Relaxed structures: Ge0.875Sn0.125/Si0.90625Sn0.09375 on Ge0.9Sn0.1(001)

Each layer is strained to the substrate's lattice, and an alloy is one quasirandom cell.

Bulk Si0.90625Sn0.09375, strained in its (001) plane (29 Si and 3 Sn atoms), relaxed in r2SCAN+rVV10:
32
Lattice="8.1162 0 0 0 8.1162 0 0 0 10.7409" pbc="T T T"
Si 0.022 4.073 0.7
Si 0.045 8.112 0.727
Si 4.021 0.1 0.82
Si 4.037 3.963 0.791
Si 6.103 0.022 2.047
Si 6.101 4.035 2.041
Si 2.016 0 2.072
Si 2.015 4.058 2.067
Si 2.03 6.104 3.331
Si 2.01 2.008 3.359
Si 6.106 2.03 3.385
Si 6.085 6.083 3.353
Si 0.039 6.096 4.641
Si 4.016 6.094 4.647
Si 0.02 2.011 4.668
Si 4.036 2.011 4.676
Si 0.131 4.05 5.894
Si 3.921 4.07 5.928
Si 0.021 8.114 5.981
Si 4.039 8.09 6.012
Si 2.003 4.044 7.35
Sn 6.103 4.148 7.267
Si 6.111 8.029 7.259
Si 2.007 0.008 7.356
Si 1.915 6.088 8.629
Si 2.019 2.024 8.734
Si 6.217 6.213 8.724
Sn 6.082 1.919 8.829
Si 0.031 6.115 10.092
Sn 4.044 6.108 10.089
Si 0.131 2.019 10.189
Si 3.916 2.015 10.196

A superlattice of the two layers (43 Ge, 45 Si and 8 Sn atoms), relaxed in r2SCAN:
96
Lattice="8.1162 0 0 0 8.1162 0 0 0 33.4723" pbc="T T T"
Ge 4.072 0.001 0.704
Ge 4.084 4.058 0.696
Ge 8.089 4.093 0.684
Ge 8.104 8.081 0.691
Ge 2.018 4.087 2.058
Ge 6.099 4.072 2.147
Ge 2.019 8.085 2.103
Ge 6.1 8.099 2.139
Ge 1.947 2.052 3.419
Ge 6.175 2.025 3.525
Ge 2.044 6.059 3.544
Ge 6.076 6.087 3.596
Ge 0.054 2.046 4.961
Sn 4.012 2.042 4.977
Ge 0.026 6.069 4.965
Ge 4.036 6.061 5.03
Ge 0.107 8.108 6.342
Ge 0.028 4.067 6.426
Ge 4.043 4.117 6.548
Ge 3.938 8.04 6.464
Sn 6.117 0.054 7.856
Ge 6.129 4.026 7.869
Ge 1.999 4.089 7.947
Ge 1.984 8.08 7.936
Ge 1.947 2.026 9.317
Ge 6.185 2.127 9.391
Ge 2.008 6.085 9.435
Sn 6.092 6.014 9.524
Sn 4.044 2.047 10.877
Ge 0.029 2.052 10.87
Ge 0.109 6.076 10.966
Ge 3.94 6.072 10.987
Ge 0.025 0.003 12.318
Ge 0.052 4.062 12.349
Ge 4.035 8.054 12.428
Ge 4.009 4.121 12.46
Ge 6.124 4.092 13.759
Ge 1.992 8.111 13.819
Ge 6.124 8.081 13.765
Ge 1.992 4.063 13.862
Ge 6.179 2.032 15.12
Ge 1.937 2.02 15.214
Ge 6.117 6.081 15.238
Ge 2.001 6.095 15.275
Sn 4.087 2.028 16.662
Ge 8.087 2.027 16.672
Ge 4.071 6.084 16.665
Ge 8.104 6.085 16.708
Si 8.093 0.002 18.051
Si 4.07 4.149 18.115
Si 8.104 4.052 18.061
Si 4.083 8.021 18.103
Si 2.023 8.102 19.328
Si 2.022 4.066 19.375
Si 6.094 4.076 19.415
Si 6.094 8.091 19.418
Si 2.043 1.997 20.651
Si 6.074 2.026 20.712
Si 2.007 6.112 20.653
Si 6.106 6.081 20.759
Si 0.028 2.004 21.969
Si 4.03 2.006 22.027
Si 0.053 6.097 22.02
Si 4.002 6.097 21.995
Si 0.14 4.033 23.242
Si 0.028 0.01 23.337
Si 3.912 4.068 23.282
Si 4.033 8.089 23.373
Sn 6.105 4.141 24.625
Si 6.112 8.035 24.623
Si 2.006 0.015 24.723
Si 2.002 4.036 24.715
Si 1.913 6.087 25.994
Si 2.021 2.023 26.111
Si 6.219 6.214 26.093
Sn 6.079 1.918 26.214
Si 0.037 6.118 27.469
Sn 4.038 6.111 27.469
Si 0.14 2.017 27.575
Si 3.907 2.012 27.585
Si 0.029 4.077 28.826
Si 4.03 3.962 28.919
Si 0.059 8.11 28.865
Si 4.004 0.102 28.963
Si 6.104 0.028 30.158
Si 6.103 4.033 30.156
Si 2.013 4.064 30.215
Si 2.012 8.115 30.265
Si 6.08 6.09 31.446
Si 2.001 2.04 31.546
Si 6.117 2.028 31.506
Si 2.034 6.08 31.535
Si 4.071 2.032 32.806
Si 4.081 6.086 32.809
Si 8.092 6.086 32.774
Si 8.105 2.032 32.854
